Relaxed structures from a DFT study of interstitial H in C (Fd-3m)

They can include metastable forms and reference structures, such as a clean host or a free molecule. Learned potentials proposed many of the starting structures, and made any amorphous part.

A periodic cell (C216H, charge -1), relaxed in HSE06:
217
Lattice="0 0 10.6793 0 -10.6793 0 10.6793 0 0" pbc="T T T"
H 6.229 -8.009 -0.001
C 0.439 -10.234 0.445
C 7.543 -10.224 0.449
C 9.34 -8.448 0.438
C 0.448 -6.673 0.442
C 4.015 -6.696 0.449
C 7.617 -6.622 0.393
C 2.23 -4.9 0.445
C 5.791 -4.899 0.438
C 9.372 -4.867 0.435
C 0.449 -3.111 0.442
C 4.005 -3.121 0.445
C 7.566 -3.112 0.442
C 2.209 -1.35 0.447
C 9.339 -1.33 0.445
C 3.958 -10.281 0.451
C 2.219 -8.46 0.45
C 5.778 -1.34 0.45
C 5.557 -8.682 0.672
C 3.09 -9.359 1.349
C 10.227 -9.342 1.332
C 1.332 -7.566 1.336
C 8.444 -7.56 1.313
C 3.12 -5.795 1.333
C 6.679 -5.795 1.313
C 10.238 -5.78 1.329
C 1.336 -4.008 1.333
C 4.897 -4.011 1.332
C 8.459 -4.001 1.329
C 3.108 -2.235 1.338
C 6.672 -2.228 1.336
C 10.231 -2.223 1.333
C 1.324 -0.451 1.338
C 4.879 -0.469 1.349
C 8.444 -0.44 1.333
C 6.623 -9.397 1.387
C 4.842 -7.616 1.387
C 2.209 -10.243 2.232
C 9.336 -10.232 2.222
C 0.439 -8.456 2.224
C 7.543 -8.459 2.214
C 2.221 -6.68 2.229
C 5.78 -6.696 2.214
C 9.339 -6.675 2.214
C 0.446 -4.896 2.223
C 4.006 -4.903 2.222
C 7.563 -4.9 2.214
C 2.223 -3.122 2.226
C 5.783 -3.121 2.224
C 9.343 -3.114 2.223
C 3.996 -1.35 2.232
C 0.438 -1.337 2.226
C 7.559 -1.339 2.229
C 5.778 -10.281 2.271
C 3.958 -8.461 2.271
C 4.879 -9.359 3.138
C 1.324 -9.348 3.12
C 8.444 -9.343 3.109
C 3.087 -7.573 3.141
C 6.668 -7.57 3.11
C 10.229 -7.564 3.109
C 1.334 -5.786 3.113
C 4.895 -5.795 3.109
C 8.452 -5.786 3.106
C 3.115 -4.011 3.114
C 6.675 -4.01 3.109
C 10.234 -4.005 3.111
C 1.332 -2.228 3.115
C 4.891 -2.235 3.12
C 8.453 -2.226 3.113
C 3.107 -0.452 3.121
C 6.665 -0.472 3.141
C 10.227 -0.445 3.114
C 0.438 -10.236 4.006
C 3.996 -10.243 4.019
C 7.559 -10.239 4.008
C 2.209 -8.457 4.019
C 5.778 -8.46 4.01
C 9.339 -8.455 3.999
C 0.443 -6.675 4.001
C 4 -6.68 4.008
C 7.562 -6.677 3.997
C 2.225 -4.898 4.004
C 5.784 -4.9 3.999
C 9.344 -4.895 3.997
C 0.444 -3.116 4.003
C 4.003 -3.122 4.006
C 7.564 -3.116 4.001
C 5.782 -1.35 4.019
C 2.221 -1.339 4.008
C 9.341 -1.335 4.004
C 3.108 -9.348 4.905
C 6.672 -9.346 4.897
C 10.231 -9.344 4.892
C 1.331 -7.566 4.898
C 4.893 -7.566 4.897
C 8.454 -7.563 4.888
C 3.116 -5.786 4.895
C 6.676 -5.785 4.888
C 10.236 -5.783 4.887
C 1.336 -4.005 4.893
C 4.895 -4.008 4.892
C 8.456 -4.003 4.887
C 3.114 -2.228 4.897
C 6.672 -2.229 4.898
C 10.234 -2.224 4.893
C 4.891 -0.451 4.905
C 1.332 -0.446 4.897
C 8.453 -0.444 4.895
C 2.223 -10.236 5.791
C 5.783 -10.234 5.79
C 9.343 -10.233 5.783
C 0.449 -8.452 5.78
C 4.005 -8.456 5.79
C 7.566 -8.452 5.781
C 2.228 -6.675 5.785
C 5.787 -6.673 5.781
C 9.351 -6.671 5.773
C 0.448 -4.894 5.781
C 4.006 -4.896 5.783
C 7.568 -4.888 5.773
C 2.225 -3.116 5.785
C 5.787 -3.111 5.78
C 9.345 -3.112 5.781
C 0.444 -1.334 5.785
C 4.003 -1.337 5.791
C 7.564 -1.332 5.785
C 1.336 -9.344 6.677
C 4.897 -9.342 6.681
C 8.459 -9.339 6.67
C 3.12 -7.564 6.679
C 6.68 -7.558 6.668
C 10.25 -7.562 6.659
C 1.342 -5.783 6.672
C 4.9 -5.78 6.67
C 8.463 -5.776 6.659
C 3.118 -4.005 6.674
C 6.677 -3.989 6.659
C 10.238 -4 6.67
C 1.336 -2.224 6.675
C 4.895 -2.223 6.677
C 8.456 -2.218 6.672
C 3.115 -0.445 6.681
C 6.675 -0.44 6.679
C 10.234 -0.441 6.674
C 9.372 -8.445 7.537
C 7.579 -6.659 7.539
C 5.793 -4.867 7.537
C 0.446 -10.233 7.565
C 4.006 -10.232 7.572
C 7.563 -10.224 7.569
C 2.23 -8.455 7.569
C 5.791 -8.448 7.568
C 0.455 -6.671 7.557
C 4.015 -6.675 7.569
C 2.231 -4.895 7.564
C 9.352 -4.887 7.557
C 0.448 -3.112 7.563
C 4.006 -3.114 7.565
C 7.568 -3.104 7.557
C 2.225 -1.335 7.567
C 5.784 -1.33 7.569
C 9.344 -1.328 7.564
C 10.238 -9.339 8.449
C 8.501 -7.558 8.407
C 10.249 -5.776 8.445
C 6.681 -5.738 8.407
C 4.9 -4.001 8.449
C 8.463 -3.989 8.445
C 3.12 -9.343 8.464
C 6.679 -9.323 8.464
C 1.341 -7.563 8.454
C 4.916 -7.56 8.464
C 3.123 -5.786 8.456
C 1.342 -4.003 8.452
C 3.116 -2.226 8.455
C 6.676 -2.219 8.454
C 10.236 -2.218 8.452
C 1.334 -0.444 8.455
C 4.895 -0.44 8.464
C 8.452 -0.437 8.456
C 2.221 -10.239 9.349
C 9.339 -10.224 9.345
C 0.448 -8.452 9.342
C 7.617 -8.403 9.291
C 2.231 -6.677 9.346
C 9.369 -6.659 9.329
C 5.836 -6.622 9.291
C 0.455 -4.888 9.34
C 4.015 -4.9 9.345
C 7.579 -4.87 9.329
C 2.228 -3.116 9.344
C 5.787 -3.112 9.342
C 9.351 -3.104 9.34
C 0.443 -1.332 9.344
C 4 -1.339 9.349
C 7.562 -1.328 9.346
C 5.78 -10.224 9.365
C 4.015 -8.459 9.365
C 6.902 -7.336 10.006
C 1.332 -9.346 10.236
C 8.444 -9.323 10.229
C 3.119 -7.57 10.24
C 10.24 -7.558 10.228
C 1.341 -5.785 10.232
C 4.916 -5.795 10.229
C 8.501 -5.738 10.227
C 3.12 -4.01 10.233
C 6.68 -3.999 10.228
C 10.25 -3.989 10.231
C 1.331 -2.229 10.236
C 4.893 -2.228 10.236
C 8.454 -2.219 10.232
C 3.087 -0.472 10.243
C 6.668 -0.441 10.24
C 10.229 -0.44 10.233
C 4.842 -9.397 10.285
